Relaxed structures from a DFT study of the etch step (*O)3SiF + COF2(g) → (*O)2SiF2 + *OCOF (COF2 breaking the Si-O back bond) on α-cristobalite SiO2(101) with 4.9 F per nm²

They can include metastable forms, forms that only their symmetry keeps from distorting, and reference structures, such as a clean host or a free molecule. Many lattices were held, and may come from another functional. Learned potentials proposed many of the starting structures, and made any amorphous part.

A slab (1 C, 10 F, 8 H, 57 O and 32 Si atoms), relaxed in r2SCAN+rVV10 with the first 40 atoms held:
108
Lattice="12.8567 0 0 -2.0524 12.6918 0 0 0 25" pbc="T T F"
H 7.08 2.814 6
H 3.353 5.987 6
H -0.375 9.16 6
H 8.755 12.333 6
H 1.73 0.184 6.474
H 10.859 3.357 6.474
H 7.132 6.53 6.474
H 3.405 9.703 6.474
O 5.86 1.102 7.332
O 2.133 4.275 7.332
O 11.262 7.448 7.332
O 7.535 10.621 7.332
Si 6.589 2.542 7.355
Si 2.862 5.715 7.355
Si -0.866 8.888 7.355
Si 8.264 12.061 7.355
Si 2.254 0.295 7.843
O 9.267 0.518 7.774
Si 11.383 3.467 7.843
O 5.539 3.691 7.774
Si 7.656 6.64 7.843
O 1.812 6.864 7.774
Si 3.929 9.813 7.843
O 10.941 10.037 7.774
O 0 2.816 7.898
O 9.129 5.989 7.898
O 5.402 9.162 7.898
O 1.675 12.335 7.898
Si 5.232 0.017 8.345
O 2.383 1.84 8.29
Si 1.505 3.19 8.345
O 11.512 5.013 8.29
Si 10.634 6.363 8.345
O 7.785 8.186 8.29
Si 6.907 9.536 8.345
O 4.058 11.358 8.29
O 7.806 2.577 8.414
O 4.078 5.75 8.414
O 0.351 8.923 8.414
O 9.481 12.096 8.414
Si 9.104 1.72 8.844
Si 5.376 4.891 8.846
Si 1.65 8.065 8.845
Si 10.779 11.238 8.845
O 10.409 2.674 8.868
O 6.681 5.847 8.867
O 2.954 9.021 8.868
O -0.773 12.193 8.868
O 5.26 0.65 9.831
O 1.544 3.818 9.835
O 10.665 6.982 9.838
O 6.928 10.168 9.836
O 8.902 1.123 10.328
O 5.17 4.296 10.329
O 1.449 7.468 10.33
O 10.577 10.639 10.329
Si 4.722 0.35 11.321
O 0.278 2.077 11.305
Si 1.002 3.522 11.325
O 9.407 5.233 11.321
Si 10.125 6.679 11.329
O 5.675 8.407 11.294
Si 6.394 9.853 11.326
O 1.939 11.6 11.306
O -0.054 4.664 11.749
O 11.011 0.603 11.847
Si 9.533 1.25 11.811
O 3.671 1.491 11.759
O 7.27 3.771 11.845
Si 5.799 4.427 11.815
Si 2.071 7.605 11.818
O 9.069 7.823 11.754
Si -1.658 10.773 11.816
O 5.322 10.969 11.789
O 3.543 6.946 11.871
O -0.184 10.116 11.867
O 2.214 9.156 12.25
Si 12.512 0.97 12.294
O 9.658 2.792 12.27
Si 8.767 4.13 12.313
O 5.943 5.976 12.253
Si 5.052 7.311 12.296
Si 1.321 10.492 12.297
O -1.511 12.322 12.251
O 5.954 0.387 12.36
O 2.214 3.559 12.389
O 11.346 6.733 12.384
O 7.618 9.896 12.377
O 8.585 0.417 12.806
Si 3.519 2.712 12.806
O 4.816 3.655 12.827
Si -0.209 5.881 12.8
O 1.097 6.819 12.829
Si 8.918 9.045 12.798
O 10.224 9.984 12.824
Si 5.194 12.226 12.793
F 12.528 1.546 13.759
F 8.782 4.729 13.768
F 5.082 7.901 13.756
F 1.345 11.072 13.761
F -0.414 5.307 14.245
F 8.711 8.482 14.247
F 3.316 2.142 14.254
F 4.971 11.733 14.272
O 7.062 2.245 14.612
C 6.928 1.639 15.613
F 5.788 1.233 16.119
F 7.893 1.255 16.415

A slab (1 C, 10 F, 8 H, 57 O and 32 Si atoms), relaxed in r2SCAN+rVV10 with the first 40 atoms held:
108
Lattice="12.8567 0 0 -2.0524 12.6918 0 0 0 25" pbc="T T F"
H 7.08 2.814 6
H 3.353 5.987 6
H -0.375 9.16 6
H 8.755 12.333 6
H 1.73 0.184 6.474
H 10.859 3.357 6.474
H 7.132 6.53 6.474
H 3.405 9.703 6.474
O 5.86 1.102 7.332
O 2.133 4.275 7.332
O 11.262 7.448 7.332
O 7.535 10.621 7.332
Si 6.589 2.542 7.355
Si 2.862 5.715 7.355
Si -0.866 8.888 7.355
Si 8.264 12.061 7.355
Si 2.254 0.295 7.843
O 9.267 0.518 7.774
Si 11.383 3.467 7.843
O 5.539 3.691 7.774
Si 7.656 6.64 7.843
O 1.812 6.864 7.774
Si 3.929 9.813 7.843
O 10.941 10.037 7.774
O 0 2.816 7.898
O 9.129 5.989 7.898
O 5.402 9.162 7.898
O 1.675 12.335 7.898
Si 5.232 0.017 8.345
O 2.383 1.84 8.29
Si 1.505 3.19 8.345
O 11.512 5.013 8.29
Si 10.634 6.363 8.345
O 7.785 8.186 8.29
Si 6.907 9.536 8.345
O 4.058 11.358 8.29
O 7.806 2.577 8.414
O 4.078 5.75 8.414
O 0.351 8.923 8.414
O 9.481 12.096 8.414
Si 9.103 1.719 8.839
Si 5.376 4.892 8.847
Si 1.646 8.058 8.845
Si 10.772 11.236 8.844
O 10.409 2.671 8.866
O 6.68 5.848 8.865
O 2.95 9.019 8.869
O -0.773 12.185 8.868
O 1.564 3.853 9.816
O 10.723 7.051 9.804
O 6.937 10.162 9.841
O 5.264 0.593 9.866
O 8.921 1.134 10.34
O 5.19 4.287 10.33
O 1.445 7.397 10.302
O 10.486 10.667 10.325
O 9.275 5.419 11.168
Si 4.664 0.322 11.345
O 0.392 2.082 11.29
Si 1.049 3.556 11.313
Si 10.13 6.782 11.276
O 5.63 8.471 11.336
Si 6.408 9.889 11.341
O 1.813 11.607 11.316
O 3.682 1.539 11.734
Si 9.657 1.458 11.73
O -0.066 4.639 11.737
O 9.134 7.969 11.698
O -0.282 10.051 11.746
O 11.074 0.709 11.815
Si 5.825 4.448 11.812
Si 2.027 7.57 11.8
Si -1.708 10.791 11.793
O 5.423 11.086 11.786
O 7.31 3.81 11.855
O 3.522 6.965 11.894
O 9.835 3.036 12.013
Si 8.811 4.274 12.193
O 5.94 6.009 12.214
O 2.082 9.128 12.172
O -1.475 12.333 12.213
Si 12.592 1.003 12.28
Si 5.032 7.334 12.31
Si 1.19 10.454 12.261
O 2.272 3.643 12.362
O 11.31 6.697 12.369
O 7.599 9.916 12.422
O 5.814 0.237 12.493
Si 3.545 2.752 12.795
O 4.872 3.657 12.837
Si -0.244 5.849 12.792
O 1.066 6.778 12.819
Si 8.925 9.104 12.821
O 8.669 0.924 12.922
O 10.189 10.093 12.879
Si 4.598 11.664 13.034
F 3.619 10.548 13.554
F -0.248 1.574 13.744
F 8.929 4.834 13.655
F 1.047 11.001 13.729
F 5.083 7.877 13.786
C 8.716 1.405 14.178
F 3.301 2.172 14.229
F -0.465 5.273 14.231
F 8.738 8.455 14.234
F 5.436 11.949 14.33
O 7.949 2.152 14.672
F 9.778 0.907 14.809

A slab (1 C, 10 F, 8 H, 57 O and 32 Si atoms), relaxed in r2SCAN+rVV10 with the first 40 atoms held:
108
Lattice="12.8567 0 0 -2.0524 12.6918 0 0 0 25" pbc="T T F"
H 7.08 2.814 6
H 3.353 5.987 6
H -0.375 9.16 6
H 8.755 12.333 6
H 1.73 0.184 6.474
H 10.859 3.357 6.474
H 7.132 6.53 6.474
H 3.405 9.703 6.474
O 5.86 1.102 7.332
O 2.133 4.275 7.332
O 11.262 7.448 7.332
O 7.535 10.621 7.332
Si 6.589 2.542 7.355
Si 2.862 5.715 7.355
Si -0.866 8.888 7.355
Si 8.264 12.061 7.355
Si 2.254 0.295 7.843
O 9.267 0.518 7.774
Si 11.383 3.467 7.843
O 5.539 3.691 7.774
Si 7.656 6.64 7.843
O 1.812 6.864 7.774
Si 3.929 9.813 7.843
O 10.941 10.037 7.774
O 0 2.816 7.898
O 9.129 5.989 7.898
O 5.402 9.162 7.898
O 1.675 12.335 7.898
Si 5.232 0.017 8.345
O 2.383 1.84 8.29
Si 1.505 3.19 8.345
O 11.512 5.013 8.29
Si 10.634 6.363 8.345
O 7.785 8.186 8.29
Si 6.907 9.536 8.345
O 4.058 11.358 8.29
O 7.806 2.577 8.414
O 4.078 5.75 8.414
O 0.351 8.923 8.414
O 9.481 12.096 8.414
Si 9.104 1.719 8.843
Si 5.377 4.892 8.846
Si 1.649 8.065 8.845
Si 10.779 11.238 8.846
O 10.409 2.673 8.868
O 6.681 5.847 8.868
O 2.954 9.02 8.868
O -0.773 12.193 8.867
O 5.272 0.643 9.836
O 1.534 3.809 9.838
O 10.661 6.995 9.833
O 6.939 10.165 9.834
O 8.89 1.126 10.327
O 5.175 4.294 10.33
O 1.448 7.466 10.329
O 10.575 10.644 10.33
Si 4.728 0.353 11.327
O 0.287 2.065 11.338
Si 0.998 3.515 11.332
O 9.395 5.248 11.296
Si 10.115 6.695 11.323
O 5.659 8.433 11.311
Si 6.402 9.868 11.325
O 1.95 11.602 11.314
O 11 0.611 11.831
Si 9.53 1.267 11.805
O 3.678 1.5 11.75
Si 5.799 4.436 11.816
O -0.06 4.658 11.753
Si 2.067 7.603 11.816
O 9.048 7.82 11.761
O -0.175 10.123 11.849
Si -1.658 10.763 11.819
O 5.35 11.016 11.753
O 7.27 3.775 11.867
O 3.54 6.943 11.871
O 9.671 2.813 12.248
O 5.94 5.987 12.245
O 2.216 9.154 12.248
Si 12.495 0.957 12.316
Si 8.777 4.148 12.295
Si 5.045 7.321 12.301
Si 1.324 10.491 12.297
O -1.531 12.308 12.275
O 5.944 0.389 12.392
O 2.224 3.575 12.381
O 11.338 6.731 12.376
O 7.622 9.906 12.376
O 8.557 0.486 12.824
Si 3.52 2.718 12.8
O 4.829 3.651 12.833
Si -0.218 5.881 12.796
O 1.088 6.819 12.825
Si 8.915 9.048 12.81
O 10.255 9.931 12.814
Si 5.202 12.237 12.794
F 12.494 1.542 13.777
F 8.802 4.728 13.759
F 5.068 7.894 13.767
F 1.341 11.061 13.765
F 3.309 2.143 14.245
F -0.427 5.314 14.244
F 8.693 8.478 14.253
F 5.035 11.678 14.255
O 8.706 11.733 14.546
C 8.068 12.24 15.396
F 9.912 0.839 15.53
F 7.45 11.62 16.37

A slab (1 C, 10 F, 8 H, 57 O and 32 Si atoms), relaxed in r2SCAN+rVV10 with the first 40 atoms held:
108
Lattice="12.8567 0 0 -2.0524 12.6918 0 0 0 25" pbc="T T F"
H 7.08 2.814 6
H 3.353 5.987 6
H -0.375 9.16 6
H 8.755 12.333 6
H 1.73 0.184 6.474
H 10.859 3.357 6.474
H 7.132 6.53 6.474
H 3.405 9.703 6.474
O 5.86 1.102 7.332
O 2.133 4.275 7.332
O 11.262 7.448 7.332
O 7.535 10.621 7.332
Si 6.589 2.542 7.355
Si 2.862 5.715 7.355
Si -0.866 8.888 7.355
Si 8.264 12.061 7.355
Si 2.254 0.295 7.843
O 9.267 0.518 7.774
Si 11.383 3.467 7.843
O 5.539 3.691 7.774
Si 7.656 6.64 7.843
O 1.812 6.864 7.774
Si 3.929 9.813 7.843
O 10.941 10.037 7.774
O 0 2.816 7.898
O 9.129 5.989 7.898
O 5.402 9.162 7.898
O 1.675 12.335 7.898
Si 5.232 0.017 8.345
O 2.383 1.84 8.29
Si 1.505 3.19 8.345
O 11.512 5.013 8.29
Si 10.634 6.363 8.345
O 7.785 8.186 8.29
Si 6.907 9.536 8.345
O 4.058 11.358 8.29
O 7.806 2.577 8.414
O 4.078 5.75 8.414
O 0.351 8.923 8.414
O 9.481 12.096 8.414
Si 9.104 1.719 8.845
Si 5.376 4.892 8.844
Si 1.65 8.064 8.846
Si 10.779 11.238 8.845
O 10.408 2.675 8.868
O 6.682 5.845 8.868
O 2.954 9.02 8.867
O -0.774 12.193 8.867
O 5.263 0.648 9.833
O 1.541 3.822 9.833
O 10.664 6.986 9.837
O 6.937 10.168 9.833
O 8.903 1.122 10.33
O 5.163 4.298 10.327
O 1.45 7.468 10.331
O 10.579 10.641 10.33
Si 4.719 0.372 11.326
O 0.25 2.11 11.317
Si 0.991 3.546 11.325
Si 10.123 6.719 11.333
O 5.656 8.448 11.317
Si 6.388 9.888 11.325
O 1.926 11.628 11.325
O 9.387 5.281 11.351
O 3.672 1.527 11.743
O -0.054 4.704 11.736
O 9.076 7.875 11.74
O 5.333 11.034 11.743
Si 9.523 1.265 11.817
O 7.261 3.785 11.846
Si 5.79 4.448 11.809
Si 2.071 7.621 11.818
Si -1.659 10.795 11.817
O 10.998 0.614 11.87
O 3.541 6.958 11.879
O -0.189 10.131 11.879
O 9.658 2.818 12.243
O 5.947 6 12.232
O 2.216 9.176 12.232
O -1.508 12.35 12.23
Si 12.502 0.99 12.303
Si 8.76 4.148 12.303
Si 5.048 7.331 12.305
Si 1.317 10.507 12.308
O 5.94 0.418 12.379
O 2.205 3.583 12.388
O 11.345 6.768 12.386
O 7.606 9.932 12.382
O 8.553 0.476 12.828
Si 3.512 2.737 12.8
O 4.813 3.681 12.831
Si -0.212 5.911 12.798
O 1.094 6.849 12.837
Si 8.911 9.085 12.798
O 10.214 10.028 12.835
Si 5.183 12.248 12.799
F 12.531 1.551 13.771
F 8.75 4.684 13.789
F 5.08 7.892 13.774
F 1.345 11.064 13.778
F 3.316 2.159 14.245
F -0.421 5.324 14.237
F 8.703 8.499 14.237
F 4.965 11.674 14.241
F 7.047 2.441 14.577
F 6.422 4.2 15.597
C 7.251 3.182 15.66
O 8.025 2.953 16.508

A slab (1 C, 10 F, 8 H, 57 O and 32 Si atoms), relaxed in r2SCAN+rVV10 with the first 40 atoms held:
108
Lattice="12.8567 0 0 -2.0524 12.6918 0 0 0 25" pbc="T T F"
H 7.08 2.814 6
H 3.353 5.987 6
H -0.375 9.16 6
H 8.755 12.333 6
H 1.73 0.184 6.474
H 10.859 3.357 6.474
H 7.132 6.53 6.474
H 3.405 9.703 6.474
O 5.86 1.102 7.332
O 2.133 4.275 7.332
O 11.262 7.448 7.332
O 7.535 10.621 7.332
Si 6.589 2.542 7.355
Si 2.862 5.715 7.355
Si -0.866 8.888 7.355
Si 8.264 12.061 7.355
Si 2.254 0.295 7.843
O 9.267 0.518 7.774
Si 11.383 3.467 7.843
O 5.539 3.691 7.774
Si 7.656 6.64 7.843
O 1.812 6.864 7.774
Si 3.929 9.813 7.843
O 10.941 10.037 7.774
O 0 2.816 7.898
O 9.129 5.989 7.898
O 5.402 9.162 7.898
O 1.675 12.335 7.898
Si 5.232 0.017 8.345
O 2.383 1.84 8.29
Si 1.505 3.19 8.345
O 11.512 5.013 8.29
Si 10.634 6.363 8.345
O 7.785 8.186 8.29
Si 6.907 9.536 8.345
O 4.058 11.358 8.29
O 7.806 2.577 8.414
O 4.078 5.75 8.414
O 0.351 8.923 8.414
O 9.481 12.096 8.414
Si 9.104 1.719 8.845
Si 5.377 4.892 8.846
Si 1.649 8.065 8.845
Si 10.779 11.238 8.846
O 10.409 2.674 8.868
O 6.681 5.847 8.867
O 2.954 9.02 8.867
O -0.773 12.193 8.867
O 5.261 0.644 9.836
O 1.534 3.821 9.832
O 10.664 6.992 9.834
O 6.941 10.163 9.834
O 8.899 1.125 10.33
O 5.171 4.299 10.331
O 1.443 7.473 10.331
O 10.577 10.644 10.331
Si 4.693 0.373 11.322
O 0.222 2.117 11.313
Si 0.969 3.551 11.319
O 9.349 5.289 11.312
Si 10.099 6.721 11.32
O 5.622 8.458 11.308
Si 6.373 9.888 11.318
O 1.891 11.633 11.312
O 3.654 1.537 11.728
O -0.074 4.713 11.72
O 9.057 7.886 11.721
O 5.33 11.054 11.713
Si 9.504 1.285 11.822
Si 5.774 4.456 11.825
Si 2.046 7.63 11.824
Si -1.681 10.803 11.826
O 10.972 0.621 11.899
O 7.243 3.792 11.899
O 3.514 6.964 11.897
O -0.213 10.137 11.909
O 9.648 2.839 12.235
O 5.92 6.011 12.238
O 2.195 9.185 12.237
O -1.532 12.359 12.235
Si 12.481 1.001 12.31
Si 8.752 4.173 12.31
Si 5.024 7.344 12.307
Si 1.298 10.517 12.312
O 5.902 0.402 12.393
O 2.18 3.588 12.385
O 11.306 6.756 12.39
O 7.576 9.925 12.393
O 8.512 0.513 12.83
Si 3.486 2.74 12.794
O 4.786 3.686 12.835
Si -0.24 5.911 12.793
O 1.056 6.862 12.834
Si 8.89 9.082 12.794
O 10.183 10.038 12.834
Si 5.167 12.254 12.779
F 12.525 1.569 13.775
F 8.797 4.743 13.775
F 5.067 7.921 13.771
F 1.352 11.09 13.777
F 3.273 2.149 14.23
F -0.44 5.311 14.227
F 8.691 8.482 14.228
F 4.973 11.641 14.215
F 4.977 0.34 15.663
F 3.044 11.019 16.338
C 3.574 12.216 16.473
O 4.452 12.512 17.193

A slab (1 C, 10 F, 8 H, 57 O and 32 Si atoms), relaxed in r2SCAN+rVV10 with the first 40 atoms held:
108
Lattice="12.8567 0 0 -2.0524 12.6918 0 0 0 25" pbc="T T F"
H 7.08 2.814 6
H 3.353 5.987 6
H -0.375 9.16 6
H 8.755 12.333 6
H 1.73 0.184 6.474
H 10.859 3.357 6.474
H 7.132 6.53 6.474
H 3.405 9.703 6.474
O 5.86 1.102 7.332
O 2.133 4.275 7.332
O 11.262 7.448 7.332
O 7.535 10.621 7.332
Si 6.589 2.542 7.355
Si 2.862 5.715 7.355
Si -0.866 8.888 7.355
Si 8.264 12.061 7.355
Si 2.254 0.295 7.843
O 9.267 0.518 7.774
Si 11.383 3.467 7.843
O 5.539 3.691 7.774
Si 7.656 6.64 7.843
O 1.812 6.864 7.774
Si 3.929 9.813 7.843
O 10.941 10.037 7.774
O 0 2.816 7.898
O 9.129 5.989 7.898
O 5.402 9.162 7.898
O 1.675 12.335 7.898
Si 5.232 0.017 8.345
O 2.383 1.84 8.29
Si 1.505 3.19 8.345
O 11.512 5.013 8.29
Si 10.634 6.363 8.345
O 7.785 8.186 8.29
Si 6.907 9.536 8.345
O 4.058 11.358 8.29
O 7.806 2.577 8.414
O 4.078 5.75 8.414
O 0.351 8.923 8.414
O 9.481 12.096 8.414
Si 9.104 1.719 8.846
Si 5.377 4.892 8.845
Si 1.65 8.065 8.847
Si 10.779 11.238 8.845
O 10.409 2.674 8.868
O 6.681 5.846 8.867
O 2.954 9.021 8.867
O -0.773 12.192 8.867
O 5.263 0.648 9.833
O 1.534 3.818 9.835
O 10.663 6.991 9.835
O 6.941 10.168 9.832
O 8.898 1.127 10.332
O 5.168 4.295 10.328
O 1.453 7.473 10.334
O 10.57 10.644 10.329
Si 4.689 0.374 11.316
O 0.212 2.119 11.314
Si 0.967 3.549 11.321
O 9.349 5.285 11.314
Si 10.096 6.719 11.321
O 5.62 8.456 11.294
Si 6.37 9.888 11.314
O 1.883 11.636 11.299
O 3.652 1.541 11.72
O -0.071 4.718 11.721
O 9.053 7.883 11.722
O 5.324 11.05 11.713
Si 9.497 1.282 11.827
Si 5.772 4.455 11.82
Si 2.048 7.637 11.831
Si -1.687 10.803 11.823
O 10.965 0.619 11.907
O 7.24 3.789 11.895
O 3.516 6.975 11.922
O -0.219 10.137 11.901
O 9.642 2.836 12.244
O 5.922 6.01 12.226
O 2.189 9.195 12.237
O -1.537 12.359 12.232
Si 12.476 1.001 12.31
Si 8.748 4.171 12.31
Si 5.034 7.347 12.307
Si 1.289 10.525 12.304
O 5.895 0.399 12.39
O 2.174 3.581 12.392
O 11.304 6.756 12.391
O 7.571 9.922 12.391
O 8.503 0.508 12.831
Si 3.486 2.738 12.793
O 4.782 3.689 12.832
Si -0.24 5.915 12.793
O 1.053 6.87 12.836
Si 8.885 9.08 12.795
O 10.178 10.036 12.832
Si 5.156 12.249 12.78
F 12.526 1.569 13.777
F 8.787 4.744 13.775
F 5.115 7.928 13.766
F 1.334 11.113 13.763
F 3.289 2.137 14.228
F -0.439 5.313 14.227
F 8.688 8.482 14.229
F 4.948 11.637 14.215
F 3.068 9.318 15.254
C 3.739 10.013 16.157
F 3.054 11.111 16.395
O 4.75 9.698 16.658

A slab (1 C, 10 F, 8 H, 57 O and 32 Si atoms), relaxed in r2SCAN+rVV10 with the first 40 atoms held:
108
Lattice="12.8567 0 0 -2.0524 12.6918 0 0 0 25" pbc="T T F"
H 7.08 2.814 6
H 3.353 5.987 6
H -0.375 9.16 6
H 8.755 12.333 6
H 1.73 0.184 6.474
H 10.859 3.357 6.474
H 7.132 6.53 6.474
H 3.405 9.703 6.474
O 5.86 1.102 7.332
O 2.133 4.275 7.332
O 11.262 7.448 7.332
O 7.535 10.621 7.332
Si 6.589 2.542 7.355
Si 2.862 5.715 7.355
Si -0.866 8.888 7.355
Si 8.264 12.061 7.355
Si 2.254 0.295 7.843
O 9.267 0.518 7.774
Si 11.383 3.467 7.843
O 5.539 3.691 7.774
Si 7.656 6.64 7.843
O 1.812 6.864 7.774
Si 3.929 9.813 7.843
O 10.941 10.037 7.774
O 0 2.816 7.898
O 9.129 5.989 7.898
O 5.402 9.162 7.898
O 1.675 12.335 7.898
Si 5.232 0.017 8.345
O 2.383 1.84 8.29
Si 1.505 3.19 8.345
O 11.512 5.013 8.29
Si 10.634 6.363 8.345
O 7.785 8.186 8.29
Si 6.907 9.536 8.345
O 4.058 11.358 8.29
O 7.806 2.577 8.414
O 4.078 5.75 8.414
O 0.351 8.923 8.414
O 9.481 12.096 8.414
Si 9.104 1.716 8.843
Si 5.375 4.893 8.844
Si 1.647 8.059 8.846
Si 10.773 11.237 8.845
O 10.407 2.67 8.861
O 6.68 5.846 8.865
O 2.951 9.019 8.869
O -0.773 12.184 8.867
O 1.559 3.852 9.816
O 10.725 7.044 9.806
O 6.938 10.161 9.839
O 5.265 0.591 9.868
O 8.939 1.127 10.346
O 5.172 4.294 10.327
O 1.444 7.416 10.31
O 10.491 10.676 10.33
O 9.159 5.556 11.222
Si 4.645 0.328 11.341
O 0.274 2.145 11.282
Si 1.006 3.584 11.306
Si 10.106 6.859 11.277
O 5.617 8.464 11.322
Si 6.373 9.894 11.324
O 1.771 11.627 11.303
O 9.172 8.111 11.642
Si 9.629 1.541 11.741
O 3.669 1.554 11.715
O -0.067 4.717 11.704
O 5.35 11.076 11.722
O 9.846 3.137 11.85
Si 5.795 4.456 11.812
Si 2.008 7.609 11.813
O -0.322 10.084 11.817
Si -1.737 10.851 11.809
O 7.283 3.822 11.855
O 3.496 6.992 11.93
O 11.007 0.751 11.963
Si 8.785 4.315 12.157
O 5.909 6.013 12.225
O 2.07 9.171 12.173
O -1.497 12.403 12.175
Si 12.555 1.059 12.319
Si 5.016 7.348 12.319
Si 1.167 10.489 12.277
O 2.224 3.629 12.365
O 11.269 6.732 12.383
O 7.538 9.952 12.433
O 5.78 0.225 12.505
Si 3.512 2.754 12.786
O 4.836 3.667 12.833
Si -0.27 5.896 12.787
O 1.027 6.844 12.834
Si 8.898 9.185 12.809
O 8.506 1.196 12.903
O 10.124 10.217 12.903
Si 4.597 11.66 13.014
F 3.65 10.559 13.615
F 8.912 4.715 13.674
F 1.076 11.052 13.743
F -0.15 1.624 13.774
F 5.095 7.905 13.787
C 8.748 1.527 14.182
F 3.284 2.163 14.218
F -0.483 5.288 14.213
F 8.729 8.467 14.191
F 5.559 11.937 14.22
O 9.796 1.572 14.728
F 7.596 1.84 14.761

A slab (1 C, 10 F, 8 H, 57 O and 32 Si atoms), relaxed in r2SCAN+rVV10 with the first 40 atoms held:
108
Lattice="12.8567 0 0 -2.0524 12.6918 0 0 0 25" pbc="T T F"
H 7.08 2.814 6
H 3.353 5.987 6
H -0.375 9.16 6
H 8.755 12.333 6
H 1.73 0.184 6.474
H 10.859 3.357 6.474
H 7.132 6.53 6.474
H 3.405 9.703 6.474
O 5.86 1.102 7.332
O 2.133 4.275 7.332
O 11.262 7.448 7.332
O 7.535 10.621 7.332
Si 6.589 2.542 7.355
Si 2.862 5.715 7.355
Si -0.866 8.888 7.355
Si 8.264 12.061 7.355
Si 2.254 0.295 7.843
O 9.267 0.518 7.774
Si 11.383 3.467 7.843
O 5.539 3.691 7.774
Si 7.656 6.64 7.843
O 1.812 6.864 7.774
Si 3.929 9.813 7.843
O 10.941 10.037 7.774
O 0 2.816 7.898
O 9.129 5.989 7.898
O 5.402 9.162 7.898
O 1.675 12.335 7.898
Si 5.232 0.017 8.345
O 2.383 1.84 8.29
Si 1.505 3.19 8.345
O 11.512 5.013 8.29
Si 10.634 6.363 8.345
O 7.785 8.186 8.29
Si 6.907 9.536 8.345
O 4.058 11.358 8.29
O 7.806 2.577 8.414
O 4.078 5.75 8.414
O 0.351 8.923 8.414
O 9.481 12.096 8.414
Si 9.099 1.715 8.841
Si 5.378 4.891 8.85
Si 1.647 8.059 8.845
Si 10.771 11.235 8.843
O 10.403 2.673 8.866
O 6.68 5.849 8.865
O 2.949 9.023 8.869
O -0.777 12.19 8.871
O 1.564 3.876 9.806
O 10.714 7.047 9.807
O 6.929 10.184 9.834
O 5.264 0.613 9.854
O 8.918 1.109 10.338
O 5.22 4.283 10.339
O 1.468 7.405 10.308
O 10.505 10.635 10.316
O 9.46 5.299 11.215
Si 4.71 0.35 11.349
O 11.342 0.816 11.33
Si 10.204 6.724 11.301
O 5.741 8.437 11.338
Si 1.21 3.599 11.35
Si 6.47 9.878 11.351
O 1.873 11.629 11.362
O 0.761 2.06 11.455
Si 9.851 1.35 11.627
O -0.194 10.011 11.652
O 3.74 1.563 11.769
O 7.405 3.784 11.784
Si 5.925 4.427 11.794
O 0.036 4.593 11.829
O 3.605 6.962 11.827
Si 2.11 7.574 11.784
O 9.151 7.84 11.78
Si -1.635 10.719 11.76
O 5.451 11.015 11.868
O 9.877 2.893 12.065
Si -0.141 0.957 12.167
Si 8.908 4.166 12.211
O 6.019 5.983 12.214
O 2.186 9.135 12.162
Si 1.247 10.432 12.246
O -1.407 12.257 12.203
O 2.501 3.819 12.291
O 11.437 6.712 12.338
Si 5.107 7.306 12.291
O 5.918 0.285 12.436
O 7.716 9.917 12.365
Si 3.656 2.81 12.795
Si -0.142 5.861 12.82
O 1.178 6.777 12.827
Si 8.989 9.054 12.828
O 9.296 0.448 12.877
O 5.047 3.607 12.867
O 10.305 9.975 12.851
Si 4.631 11.705 13.056
F 12.361 1.409 13.635
F 3.607 10.665 13.64
F 8.955 4.715 13.68
F 1.015 10.922 13.722
F 5.111 7.844 13.77
C 9.569 0.717 14.17
F 3.304 2.277 14.226
F -0.388 5.352 14.28
F 8.749 8.495 14.27
F 5.44 12.115 14.333
F 8.113 12.346 14.7
O 9.327 1.705 14.767

A slab (1 C, 10 F, 8 H, 57 O and 32 Si atoms), relaxed in r2SCAN+rVV10 with the first 40 atoms held:
108
Lattice="12.8567 0 0 -2.0524 12.6918 0 0 0 25" pbc="T T F"
H 7.08 2.814 6
H 3.353 5.987 6
H -0.375 9.16 6
H 8.755 12.333 6
H 1.73 0.184 6.474
H 10.859 3.357 6.474
H 7.132 6.53 6.474
H 3.405 9.703 6.474
O 5.86 1.102 7.332
O 2.133 4.275 7.332
O 11.262 7.448 7.332
O 7.535 10.621 7.332
Si 6.589 2.542 7.355
Si 2.862 5.715 7.355
Si -0.866 8.888 7.355
Si 8.264 12.061 7.355
Si 2.254 0.294 7.843
O 9.266 0.518 7.774
Si 11.383 3.467 7.843
O 5.539 3.691 7.774
Si 7.656 6.64 7.843
O 1.812 6.864 7.774
Si 3.929 9.813 7.843
O 10.942 10.037 7.774
O 0 2.816 7.898
O 9.129 5.989 7.898
O 5.402 9.162 7.898
O 1.675 12.335 7.898
Si 5.232 0.017 8.345
O 2.383 1.84 8.29
Si 1.505 3.19 8.345
O 11.512 5.013 8.29
Si 10.634 6.363 8.345
O 7.785 8.186 8.29
Si 6.907 9.536 8.345
O 4.058 11.358 8.29
O 7.806 2.577 8.414
O 4.078 5.75 8.414
O 0.351 8.923 8.414
O 9.48 12.096 8.414
Si 9.102 1.719 8.843
Si 5.372 4.888 8.839
Si 1.651 8.061 8.848
Si 10.778 11.24 8.847
O 10.406 2.671 8.861
O 6.677 5.843 8.865
O 2.949 9.024 8.864
O -0.775 12.194 8.864
O 1.534 3.8 9.844
O 10.703 7.015 9.824
O 5.286 0.609 9.854
O 6.932 10.134 9.857
O 8.905 1.142 10.342
O 5.142 4.236 10.293
O 1.477 7.432 10.321
O 10.55 10.68 10.341
Si 10.506 6.536 11.35
O 1.659 11.83 11.344
Si 5.038 0.072 11.357
O 0.038 2.335 11.42
Si 1.347 3.286 11.363
O 9.13 5.68 11.399
O 5.474 8.565 11.38
Si 6.752 9.558 11.355
Si 9.476 1.585 11.78
O 2.637 2.448 11.838
Si 5.722 4.506 11.776
O 11.74 5.618 11.827
Si 1.964 7.742 11.836
O 8.072 8.763 11.812
O 9.716 3.177 11.895
O 7.211 3.891 11.884
Si 11.051 10.965 11.854
O 4.243 11.903 11.873
O 5.851 6.08 12.036
O 10.843 0.813 12.1
O 3.417 7.099 12.11
O 2.048 9.329 12.059
O -0.367 10.275 12.06
Si 8.699 4.383 12.241
O -1.647 12.535 12.167
O 10.42 7.795 12.347
Si 1.169 10.641 12.322
Si 12.386 1.166 12.409
O 4.886 1.291 12.386
O 1.194 4.54 12.359
Si 4.977 7.382 12.364
O 6.472 10.74 12.433
O 8.258 1.227 12.84
O 4.702 3.848 12.834
Si 0.141 5.657 12.839
O 0.878 7.09 12.836
Si 9.308 8.849 12.844
Si 3.888 2.456 12.854
O 9.967 10.317 12.859
Si 5.054 11.194 13.052
F 4.202 9.976 13.564
F 8.786 4.714 13.777
F 1.377 11.126 13.806
F 12.565 1.647 13.891
F 5.279 7.709 13.87
C 8.333 1.65 14.112
F 3.379 2.204 14.312
F -0.354 5.356 14.293
F 8.817 8.498 14.288
F 5.285 12.034 14.353
F 7.112 1.966 14.525
O 9.306 1.772 14.774
